Relaxed structures from a DFT study of an adlayer of PtCp on Pt(111)

They can include metastable forms and reference structures, such as a clean host or a free molecule. Learned potentials proposed many of the starting structures, and made any amorphous part.

A slab (C25H25Pt81), relaxed in rev-vdW-DF2 with the first 38 atoms held:
131
Lattice="12.1874 0 0 -6.0937 10.5546 0 0 0 27.5" pbc="T T F"
Pt 0 0 6
Pt 4.811 0.555 6
Pt 9.622 1.111 6
Pt 2.245 1.667 6
Pt 7.056 2.222 6
Pt -0.321 2.777 6
Pt 4.49 3.333 6
Pt 9.301 3.889 6
Pt 1.924 4.444 6
Pt 6.735 5 6
Pt -0.641 5.555 6
Pt 4.169 6.111 6
Pt -3.207 6.666 6
Pt 1.604 7.222 6
Pt 6.414 7.777 6
Pt -0.962 8.333 6
Pt 3.849 8.888 6
Pt -3.528 9.444 6
Pt 1.283 9.999 6
Pt 3.207 0.37 8.283
Pt 8.018 0.926 8.283
Pt 0.641 1.481 8.283
Pt 5.452 2.037 8.283
Pt 10.263 2.592 8.283
Pt 2.886 3.148 8.283
Pt 7.697 3.703 8.283
Pt 0.321 4.259 8.283
Pt 5.132 4.814 8.283
Pt -2.245 5.37 8.283
Pt 2.566 5.925 8.283
Pt 7.377 6.481 8.283
Pt 0 7.036 8.283
Pt 4.811 7.592 8.283
Pt -2.566 8.147 8.283
Pt 2.245 8.703 8.283
Pt -5.132 9.258 8.283
Pt -0.321 9.814 8.283
Pt 4.49 10.369 8.283
Pt 11.224 1.267 10.543
Pt 1.308 2.964 10.516
Pt -1.262 4.055 10.521
Pt 3.557 4.615 10.53
Pt 0.979 5.75 10.52
Pt -1.589 6.865 10.496
Pt 3.221 7.42 10.514
Pt 0.661 8.541 10.549
Pt 1.617 0.176 10.555
Pt 6.379 0.75 10.614
Pt 3.894 1.851 10.593
Pt 8.65 2.388 10.555
Pt 6.13 3.55 10.632
Pt 8.33 5.18 10.554
Pt 5.788 6.285 10.629
Pt -4.175 7.984 10.582
Pt 5.48 9.026 10.594
Pt -1.928 9.66 10.587
Pt 2.882 10.205 10.578
Pt 2.255 1.582 12.77
Pt -0.288 2.77 12.831
Pt 4.581 3.316 12.84
Pt 9.41 3.869 12.788
Pt 1.869 4.438 12.764
Pt -0.637 5.571 12.799
Pt 4.071 6.195 12.778
Pt -3.117 6.691 12.755
Pt 1.552 7.295 12.819
Pt -0.957 8.332 12.815
Pt 3.833 8.904 12.84
Pt 6.073 10.449 12.823
Pt 9.689 1.118 12.936
Pt 7.116 2.213 12.91
Pt 1.28 10.009 12.907
Pt -3.547 9.398 12.985
Pt 6.93 4.983 13.115
Pt 6.414 7.684 13.089
Pt 4.772 0.513 13.197
Pt 0.7 1.447 14.926
Pt 2.881 3.064 14.882
C 9.825 1.364 15.008
Pt 4.856 4.943 14.956
C 7.479 5.71 15.045
Pt 2.294 5.771 15.005
C -3.259 9.742 15.037
C 3.994 0.152 15.124
Pt 6.78 0.781 15.111
H 8.582 5.726 15.068
C 6.776 7.055 15.081
H 8.857 0.811 15.184
H 8.962 3.443 15.19
H 7.401 7.88 15.445
H 0.512 8.248 15.428
H -2.988 8.722 15.364
C 9.755 2.758 15.489
H -1.242 10.224 15.632
C 10.971 0.774 15.734
H -0.691 5.833 15.656
C 3.532 1.36 15.902
C 5.593 6.788 15.945
C -4.337 10.336 15.882
H 4.941 10.251 15.894
C 6.798 4.845 16.034
C 0.898 7.389 15.973
C 0.252 6.118 16.119
H 4.862 7.56 16.181
H 7.167 3.869 16.338
H -5.099 9.703 16.344
C -1.47 2.99 16.433
C 2.246 0.981 16.491
C -0.702 1.775 16.631
H 4.288 1.806 16.557
C 5.803 5.603 16.736
C 2.14 7.344 16.684
H 2.848 8.16 16.776
C 1.103 5.281 16.904
H -1.326 3.916 16.987
H 2.269 10.102 16.955
C 7.413 0.055 17.113
H 8.101 2.194 17.108
C 7.276 1.492 17.222
H 0.914 4.248 17.181
C 2.273 6.042 17.255
H 1.905 1.377 17.449
H -0.172 1.557 17.56
H 5.328 5.342 17.681
C 0.206 10.034 17.825
H 3.09 5.69 17.878
H 0.002 8.969 17.92
C 6.1 1.745 17.989
H 5.71 2.733 18.235
C 5.522 0.513 18.359
H 4.589 0.386 18.906

A slab (C25H25Pt81), relaxed in rev-vdW-DF2 with the first 38 atoms held:
131
Lattice="12.1874 0 0 -6.0937 10.5546 0 0 0 27.5" pbc="T T F"
Pt 0 0 6
Pt 4.811 0.555 6
Pt 9.622 1.111 6
Pt 2.245 1.667 6
Pt 7.056 2.222 6
Pt -0.321 2.777 6
Pt 4.49 3.333 6
Pt 9.301 3.889 6
Pt 1.924 4.444 6
Pt 6.735 5 6
Pt -0.641 5.555 6
Pt 4.169 6.111 6
Pt -3.207 6.666 6
Pt 1.604 7.222 6
Pt 6.414 7.777 6
Pt -0.962 8.333 6
Pt 3.849 8.888 6
Pt -3.528 9.444 6
Pt 1.283 9.999 6
Pt 3.207 0.37 8.283
Pt 8.018 0.926 8.283
Pt 0.641 1.481 8.283
Pt 5.452 2.037 8.283
Pt 10.263 2.592 8.283
Pt 2.886 3.148 8.283
Pt 7.697 3.703 8.283
Pt 0.321 4.259 8.283
Pt 5.132 4.814 8.283
Pt -2.245 5.37 8.283
Pt 2.566 5.925 8.283
Pt 7.377 6.481 8.283
Pt 0 7.036 8.283
Pt 4.811 7.592 8.283
Pt -2.566 8.147 8.283
Pt 2.245 8.703 8.283
Pt -5.132 9.258 8.283
Pt -0.321 9.814 8.283
Pt 4.49 10.369 8.283
Pt 11.226 1.277 10.541
Pt 3.847 1.841 10.549
Pt 8.653 2.384 10.539
Pt 6.097 3.516 10.543
Pt -1.276 4.053 10.519
Pt 3.545 4.645 10.544
Pt 8.34 5.184 10.538
Pt 0.967 5.719 10.536
Pt -1.605 6.859 10.55
Pt 3.205 7.411 10.538
Pt 1.615 0.171 10.564
Pt 6.388 0.738 10.58
Pt 1.302 2.924 10.581
Pt 5.799 6.295 10.566
Pt -4.173 7.985 10.618
Pt 0.621 8.51 10.558
Pt 5.453 9.066 10.554
Pt -1.923 9.604 10.604
Pt 2.896 10.17 10.575
Pt -0.002 0.003 12.845
Pt 7.021 2.163 12.837
Pt -0.236 2.758 12.826
Pt 4.487 3.331 12.824
Pt 9.311 3.881 12.75
Pt -0.55 5.541 12.779
Pt 4.148 6.082 12.847
Pt -3.24 6.72 12.82
Pt 1.616 7.195 12.834
Pt 1.27 9.96 12.831
Pt 4.788 0.535 12.917
Pt 9.602 1.041 12.86
Pt 2.253 1.689 12.934
Pt 1.966 4.434 12.855
Pt 6.685 5.027 12.862
Pt 6.435 7.819 12.909
Pt 3.822 8.89 12.91
Pt -0.934 8.285 12.992
Pt -3.541 9.456 12.981
Pt -2.174 5.32 14.849
Pt 10.268 2.638 14.894
Pt 7.819 3.759 14.947
Pt 4.8 7.518 14.891
Pt 3.162 0.452 15.031
C -0.913 8.115 15.089
H 6.214 0.652 15.18
H -1.067 9.19 15.277
H 5.257 3.147 15.4
H 1.308 7.997 15.501
H 0.523 2.393 15.594
C -2.013 7.278 15.67
C 0.319 7.584 15.71
H -3.027 7.668 15.702
H 11.037 0.269 15.837
C 6.561 1.391 15.898
C 6.194 2.809 15.858
C -0.345 2.353 16.257
H 4.758 4.993 16.385
C 11.013 1.167 16.459
C 4.778 6.057 16.597
C -1.432 6.362 16.616
H 6.973 6.537 16.637
C 0.013 6.58 16.584
H 2.595 6.561 16.644
H 0.791 0.373 16.705
C 3.622 6.893 16.732
C 5.943 6.878 16.734
C 1.86 0.434 16.837
C 2.63 1.643 16.944
H 2.251 2.656 16.864
C 4.073 8.234 16.94
C 7.384 1.169 16.991
C 6.876 3.428 16.986
C 5.505 8.227 16.954
H -3.626 8.846 17.049
H 3.439 9.11 17.042
C -3.341 9.892 17.027
H 6.141 9.09 17.112
C 3.97 1.28 17.227
H 0.719 6.022 17.198
C -2.036 10.411 17.245
H 7.831 0.212 17.252
H 4.779 1.969 17.432
H 6.647 4.39 17.435
H -1.131 9.833 17.414
C -0.438 3.127 17.476
H -1.948 5.922 17.472
C 7.589 2.396 17.663
H 0.067 4.072 17.65
C 10.496 1.244 17.778
H 9.862 0.503 18.26
C -1.232 2.436 18.385
H 8.185 2.545 18.56
H -1.485 2.77 19.391

A slab (C25H25Pt81), relaxed in rev-vdW-DF2 with the first 38 atoms held:
131
Lattice="12.1874 0 0 -6.0937 10.5546 0 0 0 27.5" pbc="T T F"
Pt 0 0 6
Pt 4.811 0.555 6
Pt 9.622 1.111 6
Pt 2.245 1.667 6
Pt 7.056 2.222 6
Pt -0.321 2.777 6
Pt 4.49 3.333 6
Pt 9.301 3.889 6
Pt 1.924 4.444 6
Pt 6.735 5 6
Pt -0.641 5.555 6
Pt 4.169 6.111 6
Pt -3.207 6.666 6
Pt 1.604 7.222 6
Pt 6.414 7.777 6
Pt -0.962 8.333 6
Pt 3.849 8.888 6
Pt -3.528 9.444 6
Pt 1.283 9.999 6
Pt 3.207 0.37 8.283
Pt 8.018 0.926 8.283
Pt 0.641 1.481 8.283
Pt 5.452 2.037 8.283
Pt 10.263 2.592 8.283
Pt 2.886 3.148 8.283
Pt 7.697 3.703 8.283
Pt 0.321 4.259 8.283
Pt 5.132 4.814 8.283
Pt -2.245 5.37 8.283
Pt 2.566 5.925 8.283
Pt 7.377 6.481 8.283
Pt 0 7.036 8.283
Pt 4.811 7.592 8.283
Pt -2.566 8.147 8.283
Pt 2.245 8.703 8.283
Pt -5.132 9.258 8.283
Pt -0.321 9.814 8.283
Pt 4.49 10.369 8.283
Pt 11.215 1.283 10.543
Pt 8.656 2.398 10.537
Pt 6.099 3.506 10.544
Pt -1.263 4.076 10.525
Pt 3.528 4.625 10.525
Pt 8.338 5.193 10.53
Pt -1.598 6.853 10.543
Pt 3.207 7.402 10.536
Pt 1.599 0.178 10.561
Pt 6.399 0.724 10.63
Pt 3.852 1.839 10.557
Pt 1.294 2.932 10.576
Pt 0.961 5.749 10.576
Pt 5.792 6.288 10.556
Pt -4.152 7.989 10.586
Pt 0.645 8.526 10.553
Pt 5.43 9.064 10.55
Pt -1.928 9.632 10.567
Pt 2.871 10.202 10.579
Pt 9.3 3.912 12.732
Pt -0.247 2.765 12.802
Pt 4.481 3.351 12.815
Pt 4.175 6.104 12.841
Pt -3.242 6.739 12.822
Pt -0.963 8.329 12.835
Pt 6.094 10.538 12.844
Pt 4.815 0.549 12.943
Pt 9.609 1.064 12.873
Pt 2.251 1.683 12.931
Pt 7.02 2.168 12.862
Pt 1.966 4.442 12.855
Pt 6.685 5.049 12.86
Pt -0.572 5.572 12.866
Pt 1.61 7.182 12.871
Pt 6.403 7.803 12.862
Pt 3.889 8.877 12.851
Pt -3.545 9.457 12.956
Pt 1.254 9.986 12.956
Pt 10.292 2.688 14.888
Pt 7.762 3.713 14.915
Pt -2.309 5.357 14.912
Pt 2.339 8.607 14.892
Pt 3.218 0.408 14.998
H 5.492 2.469 15.334
H 0.742 2.737 15.385
H -3.298 7.746 15.37
H -0.665 7.309 15.721
H 11.557 0.477 15.807
H 4.444 4.864 15.756
C 5.97 3.239 15.942
C -0.1 2.643 16.074
C -2.877 7.038 16.089
C 11.364 1.409 16.341
C 5.267 4.446 16.336
C -1.452 6.868 16.337
H 4.096 6.759 16.397
C 3.374 7.541 16.601
H 4.655 9.377 16.579
H 5.592 0.78 16.711
H 1.423 6.437 16.699
C 3.669 8.94 16.691
C 4.527 0.608 16.826
C 1.96 7.38 16.764
H -1.702 8.927 16.811
C 3.508 1.608 16.945
C 7 3.016 16.942
C 2.442 9.643 16.907
C -2.197 9.885 16.87
H 8.426 0.165 16.982
H 3.657 2.684 16.953
C 1.383 8.675 16.967
C -3.609 10.091 17.012
C 2.257 0.935 17.089
H 7.553 2.093 17.106
H 0.336 8.889 17.142
H -4.365 9.313 17.058
H 1.299 1.412 17.239
C -0.29 3.494 17.218
H 0.148 4.479 17.323
C -3.557 6.682 17.312
H 7.554 6.713 17.444
C 5.819 4.914 17.522
C 10.782 1.548 17.644
C -1.319 6.475 17.705
C 6.896 4.064 17.892
H 5.51 5.806 18.067
H 10.191 0.797 18.164
C -1.075 2.816 18.16
H -0.384 6.311 18.237
C -2.6 6.363 18.279
H 7.533 4.184 18.766
H -1.406 3.215 19.117
H -2.805 6.054 19.303

A slab (C35H35Pt83), relaxed in rev-vdW-DF2 with the first 38 atoms held:
153
Lattice="12.1874 0 0 -6.0937 10.5546 0 0 0 27.5" pbc="T T F"
Pt 0 0 6
Pt 4.811 0.555 6
Pt 9.622 1.111 6
Pt 2.245 1.667 6
Pt 7.056 2.222 6
Pt -0.321 2.777 6
Pt 4.49 3.333 6
Pt 9.301 3.889 6
Pt 1.924 4.444 6
Pt 6.735 5 6
Pt -0.641 5.555 6
Pt 4.169 6.111 6
Pt -3.207 6.666 6
Pt 1.604 7.222 6
Pt 6.414 7.777 6
Pt -0.962 8.333 6
Pt 3.849 8.888 6
Pt -3.528 9.444 6
Pt 1.283 9.999 6
Pt 3.207 0.37 8.283
Pt 8.018 0.926 8.283
Pt 0.641 1.481 8.283
Pt 5.452 2.037 8.283
Pt 10.263 2.592 8.283
Pt 2.886 3.148 8.283
Pt 7.697 3.703 8.283
Pt 0.321 4.259 8.283
Pt 5.132 4.814 8.283
Pt -2.245 5.37 8.283
Pt 2.566 5.925 8.283
Pt 7.377 6.481 8.283
Pt 0 7.036 8.283
Pt 4.811 7.592 8.283
Pt -2.566 8.147 8.283
Pt 2.245 8.703 8.283
Pt -5.132 9.258 8.283
Pt -0.321 9.814 8.283
Pt 4.49 10.369 8.283
Pt 11.221 1.267 10.531
Pt 8.658 2.378 10.534
Pt 6.072 3.514 10.547
Pt -1.287 4.059 10.525
Pt 8.353 5.166 10.544
Pt -1.597 6.885 10.545
Pt 3.208 7.399 10.528
Pt 0.649 8.521 10.534
Pt 5.463 9.054 10.543
Pt -1.935 9.646 10.543
Pt 1.6 0.192 10.555
Pt 6.399 0.741 10.573
Pt 3.836 1.87 10.569
Pt 1.288 2.956 10.597
Pt 3.486 4.642 10.581
Pt 0.945 5.712 10.585
Pt 5.798 6.273 10.555
Pt -4.166 7.965 10.597
Pt 2.887 10.171 10.602
Pt 7.022 2.143 12.813
Pt -0.304 2.726 12.799
Pt 9.313 3.822 12.784
Pt -0.651 5.586 12.806
Pt 4.211 6.138 12.794
Pt -3.229 6.708 12.835
Pt 1.595 7.223 12.821
Pt -0.964 8.348 12.844
Pt 4.791 0.605 12.858
Pt 9.627 1.021 12.907
Pt 2.206 1.675 12.929
Pt 4.434 3.37 12.854
Pt 6.749 4.985 12.855
Pt 6.461 7.798 12.897
Pt 3.847 8.889 12.866
Pt -3.548 9.465 12.895
Pt 1.338 9.963 12.901
Pt -6.088 10.543 12.866
Pt 1.854 4.459 13.085
Pt 7.804 3.48 14.939
Pt -2.257 5.227 14.922
Pt -0.286 9.849 14.939
Pt 3.345 0.344 15.037
Pt 10.319 2.581 14.961
H 0.334 3.678 14.976
Pt 4.824 7.54 14.952
C 1.244 4.275 15.143
Pt 3.725 5.069 15.139
H 5.35 2.564 15.238
H -3.776 8.201 15.316
H 0.341 6.321 15.428
H 6.079 5.428 15.583
H -1.18 7.677 15.604
H 2.614 2.586 15.826
C 5.952 3.284 15.805
C 1.035 5.577 15.802
C 2.341 3.643 15.911
H 1.466 8.284 15.921
H 3.393 9.418 15.858
C -1.974 7.043 15.996
C -3.373 7.414 15.95
H 6.084 9.634 15.952
H 0.307 1.533 16.057
C 5.453 4.67 16.118
H 7.976 0.348 16.332
H 10.083 0.455 16.544
C 4.041 8.835 16.511
C 0.825 8.923 16.541
C -0.496 2.019 16.613
C 5.49 8.955 16.568
C 8.106 6.581 16.816
C 10.389 1.441 16.869
C 6.779 2.91 16.901
C 1.846 5.691 16.903
C -1.858 5.938 16.919
H -4.173 9.375 16.941
C 1.237 10.264 16.933
C 2.706 4.529 16.973
H 7.038 6.603 16.962
C 3.73 0.127 17.101
H 7.118 1.9 17.06
H -1.602 9.892 17.159
C -3.762 10.328 17.236
H -0.949 5.512 17.331
C -3.182 5.643 17.372
C -0.279 2.998 17.648
C 5.713 4.84 17.571
H 1.9 6.528 17.585
C 0.163 8.371 17.724
H 0.604 3.618 17.754
H 3.351 4.271 17.809
H -0.253 7.378 17.816
C 3.612 8.329 17.788
C 3.91 1.338 17.904
C 5.879 8.506 17.874
H 4.837 1.895 17.986
C 9.863 2.078 18.04
C 6.556 3.856 17.985
H 8.761 4.827 18.043
C 1.734 0.678 18.13
H 5.41 5.717 18.143
H 2.582 8.212 18.105
C 0.805 10.495 18.24
H 6.887 8.489 18.274
H 0.714 0.619 18.503
C 2.717 1.627 18.537
H 8.909 1.843 18.503
C -1.381 3.001 18.51
C 4.733 8.137 18.595
C 0.158 9.319 18.723
H 7.016 0.852 18.822
H 7.001 3.779 18.979
H 2.538 2.454 19.223
H -1.496 3.642 19.384
H 4.722 7.772 19.622
H -0.295 9.209 19.708

A slab (C35H35Pt83), relaxed in rev-vdW-DF2 with the first 38 atoms held:
153
Lattice="12.1874 0 0 -6.0937 10.5546 0 0 0 27.5" pbc="T T F"
Pt 0 0 6
Pt 4.811 0.555 6
Pt 9.622 1.111 6
Pt 2.245 1.667 6
Pt 7.056 2.222 6
Pt -0.321 2.777 6
Pt 4.49 3.333 6
Pt 9.301 3.889 6
Pt 1.924 4.444 6
Pt 6.735 5 6
Pt -0.641 5.555 6
Pt 4.169 6.111 6
Pt -3.207 6.666 6
Pt 1.604 7.222 6
Pt 6.414 7.777 6
Pt -0.962 8.333 6
Pt 3.849 8.888 6
Pt -3.528 9.444 6
Pt 1.283 9.999 6
Pt 3.207 0.37 8.283
Pt 8.018 0.926 8.283
Pt 0.641 1.481 8.283
Pt 5.452 2.037 8.283
Pt 10.263 2.592 8.283
Pt 2.886 3.148 8.283
Pt 7.697 3.703 8.283
Pt 0.321 4.259 8.283
Pt 5.132 4.814 8.283
Pt -2.245 5.37 8.283
Pt 2.566 5.925 8.283
Pt 7.377 6.481 8.283
Pt 0 7.036 8.283
Pt 4.811 7.592 8.283
Pt -2.566 8.147 8.283
Pt 2.245 8.703 8.283
Pt -5.132 9.258 8.283
Pt -0.321 9.814 8.283
Pt 4.49 10.369 8.283
Pt 8.669 2.407 10.539
Pt 6.069 3.507 10.548
Pt -1.277 4.054 10.54
Pt 8.354 5.172 10.529
Pt 5.788 6.264 10.542
Pt -1.585 6.881 10.549
Pt 3.194 7.382 10.503
Pt 5.464 9.061 10.537
Pt -1.931 9.64 10.549
Pt 1.581 0.176 10.58
Pt 6.402 0.75 10.574
Pt 11.233 1.252 10.567
Pt 3.839 1.85 10.578
Pt 1.283 2.942 10.612
Pt 3.476 4.609 10.556
Pt 0.935 5.704 10.598
Pt -4.17 7.954 10.581
Pt 0.642 8.53 10.551
Pt 2.855 10.204 10.562
Pt 4.162 6.091 12.74
Pt 3.772 8.928 12.708
Pt 7.04 2.174 12.83
Pt -0.294 2.691 12.83
Pt 9.33 3.877 12.802
Pt 6.745 4.981 12.84
Pt -3.225 6.699 12.814
Pt 1.578 7.246 12.82
Pt 4.854 0.581 12.871
Pt 9.617 1.085 12.883
Pt 2.234 1.633 12.916
Pt 4.433 3.358 12.879
Pt -0.656 5.602 12.855
Pt 6.424 7.745 12.87
Pt -0.939 8.365 12.904
Pt -3.516 9.439 12.866
Pt 1.279 10.001 12.968
Pt 6.102 10.445 13.01
Pt 1.811 4.436 13.067
Pt 4.423 7.61 14.834
Pt 3.35 0.387 14.998
Pt 10.369 2.665 15.012
Pt 7.869 3.476 14.965
Pt -2.217 5.319 15.031
H 0.228 3.989 15.054
Pt 3.688 4.975 15.067
H -2.989 8.219 15.126
C 5.867 10.194 15.093
H 5.437 2.658 15.206
C 1.258 4.356 15.213
Pt -0.261 9.971 15.249
H -0.16 0.735 15.275
H 6.089 5.512 15.284
H 3.641 10.184 15.271
H 1.001 6.577 15.491
H 1.974 8.767 15.533
C 4.549 9.639 15.503
H 2.355 2.428 15.657
C 6.005 3.386 15.793
C 1.465 5.663 15.844
C -2.742 7.387 15.779
H -0.539 7.571 15.795
H -4.297 9.509 15.814
C 2.214 3.481 15.907
C -5.373 9.434 15.93
C 5.541 4.811 15.951
C -1.403 7.023 16.153
H 8.458 0.79 16.275
H 7.466 6.554 16.383
C 1.447 9.277 16.36
C -3.646 6.543 16.489
C 4.722 8.767 16.63
H 0.718 1.994 16.786
C 4.095 0.945 16.938
H 10.447 1.024 16.909
H 4.331 2.003 16.86
C 2.385 5.557 16.9
C 6.156 8.689 16.864
C 2.082 10.498 16.899
C 10.688 2.091 17.05
C 6.714 3.047 16.982
C 2.842 4.187 16.958
C -1.481 5.932 17.07
C -0.95 10.499 17.23
H 6.992 2.035 17.263
C -2.879 5.645 17.269
C 2.861 0.419 17.404
C -0.098 2.346 17.399
C 5.808 5.133 17.369
H 3.956 8.557 17.378
H 1.926 0.957 17.51
H -0.657 5.399 17.539
H 2.706 6.363 17.556
H 0.759 7.466 17.569
C 1.214 8.449 17.562
H 6.063 0.304 17.699
H 3.527 3.783 17.701
H 6.619 8.102 17.655
H 5.564 6.088 17.834
C 6.538 4.127 17.936
H 8.923 4.854 17.898
C -1.651 9.419 17.94
C -2.985 9.702 18.029
C 9.932 2.708 18.161
H 8.854 2.666 18.262
H -1.16 8.541 18.347
C 2.183 10.401 18.261
H -3.747 9.079 18.492
C -0.025 3.056 18.564
C 1.651 9.116 18.67
H 8.694 0.589 18.938
H 6.933 4.127 18.953
C -1.379 3.261 19.05
H 0.883 3.394 19.064
H 1.603 8.755 19.698
H -1.639 3.771 19.979

A slab (C35H35Pt83), relaxed in rev-vdW-DF2 with the first 38 atoms held:
153
Lattice="12.1874 0 0 -6.0937 10.5546 0 0 0 27.5" pbc="T T F"
Pt 0 0 6
Pt 4.811 0.555 6
Pt 9.622 1.111 6
Pt 2.245 1.667 6
Pt 7.056 2.222 6
Pt -0.321 2.777 6
Pt 4.49 3.333 6
Pt 9.301 3.889 6
Pt 1.924 4.444 6
Pt 6.735 5 6
Pt -0.641 5.555 6
Pt 4.169 6.111 6
Pt -3.207 6.666 6
Pt 1.604 7.222 6
Pt 6.414 7.777 6
Pt -0.962 8.333 6
Pt 3.849 8.888 6
Pt -3.528 9.444 6
Pt 1.283 9.999 6
Pt 3.207 0.37 8.283
Pt 8.018 0.926 8.283
Pt 0.641 1.481 8.283
Pt 5.452 2.037 8.283
Pt 10.263 2.592 8.283
Pt 2.886 3.148 8.283
Pt 7.697 3.703 8.283
Pt 0.321 4.259 8.283
Pt 5.132 4.814 8.283
Pt -2.245 5.37 8.283
Pt 2.566 5.925 8.283
Pt 7.377 6.481 8.283
Pt 0 7.036 8.283
Pt 4.811 7.592 8.283
Pt -2.566 8.147 8.283
Pt 2.245 8.703 8.283
Pt -5.132 9.258 8.283
Pt -0.321 9.814 8.283
Pt 4.49 10.369 8.283
Pt 8.642 2.409 10.544
Pt 6.078 3.491 10.545
Pt -1.265 4.062 10.525
Pt 8.331 5.187 10.508
Pt 0.99 5.738 10.534
Pt -1.587 6.851 10.515
Pt 2.891 10.158 10.54
Pt 1.614 0.178 10.553
Pt 6.407 0.733 10.554
Pt 11.232 1.291 10.578
Pt 3.83 1.841 10.571
Pt 1.305 2.939 10.557
Pt 3.544 4.62 10.595
Pt 5.736 6.322 10.57
Pt 3.202 7.38 10.603
Pt -4.186 7.958 10.586
Pt 0.661 8.531 10.565
Pt 5.458 9.059 10.579
Pt -1.93 9.628 10.585
Pt 6.686 5.027 12.738
Pt 9.652 1.086 12.794
Pt 9.284 3.836 12.772
Pt 1.985 4.421 12.831
Pt -0.602 5.569 12.751
Pt -3.229 6.704 12.774
Pt -1.005 8.393 12.817
Pt 4.793 0.541 12.88
Pt 7.065 2.273 12.872
Pt -0.297 2.747 12.87
Pt 4.473 3.317 12.9
Pt 1.629 7.252 12.899
Pt 3.859 8.878 12.873
Pt -3.527 9.443 12.921
Pt 1.272 9.971 12.885
Pt 6.095 10.532 12.851
Pt 2.231 1.623 12.979
Pt 6.382 7.758 13.037
Pt 4.154 6.139 13.051
H 7.481 5.692 14.607
Pt 0.398 4.435 14.935
Pt -2.168 5.234 14.891
Pt -0.286 7.098 14.949
H 10.93 0.481 15.036
Pt 7.923 0.906 14.989
Pt 5.524 1.948 14.991
H 3.76 4.722 14.998
C 4.057 5.784 15.11
Pt -4.82 10.181 15.103
C 8.149 5.819 15.471
H 2.034 6.577 15.648
C 10.058 0.616 15.675
H -0.84 9.686 15.674
H 6.081 5.139 15.755
Pt 6.221 7.965 15.795
H -0.264 2.236 15.948
H 2.314 2.737 15.938
C 5.323 5.904 15.865
C 3.078 6.508 15.932
H -3.49 7.91 15.911
H 3.268 9.065 15.916
H 9.952 2.833 15.978
H 8.04 3.721 16.116
C 9.592 1.845 16.249
H 1.478 8.479 16.223
C 3.15 10.11 16.192
C 8.408 4.719 16.341
C 8.086 7.073 16.271
C -0.724 8.827 16.334
H 4.15 3.65 16.404
H 3.679 0.974 16.492
C 0.176 3.05 16.514
C 1.603 3.273 16.564
C 0.523 8.151 16.608
H 0.077 0.833 16.881
C 4.543 1.484 16.927
C 4.777 2.917 16.899
C 8.294 0.125 17.095
C 8.513 1.545 17.116
C 5.058 6.575 17.087
C 3.652 6.952 17.086
C -5.451 10.493 17.155
C -1.609 8.502 17.408
H -2.601 8.924 17.532
H 4.868 9.316 17.526
C 5.957 9.32 17.617
H 7.913 2.252 17.681
C -0.387 3.635 17.713
C 8.528 5.267 17.683
C 8.326 6.617 17.654
H 1.446 10.153 17.669
C 1.875 3.958 17.778
C 0.343 7.398 17.826
H 3.156 7.483 17.899
C 5.606 3.239 18.008
H -1.442 3.659 17.97
H 5.655 6.465 17.99
C 1.688 0.121 18.126
H 2.403 0.939 18.127
C 5.239 0.987 18.089
H 2.857 4.27 18.128
H 5.976 4.232 18.252
H 1.076 6.731 18.268
C -0.949 7.643 18.305
H -0.842 10.505 18.416
C 0.658 4.16 18.468
H -3.791 7.277 18.511
H 8.752 4.689 18.583
C 5.845 2.058 18.744
C 6.559 8.89 18.841
C -4.516 9.693 19.12
H -1.383 7.198 19.199
H 0.552 4.674 19.423
H 6.199 8.072 19.466
H 6.441 1.986 19.654
H -3.85 9.587 19.977
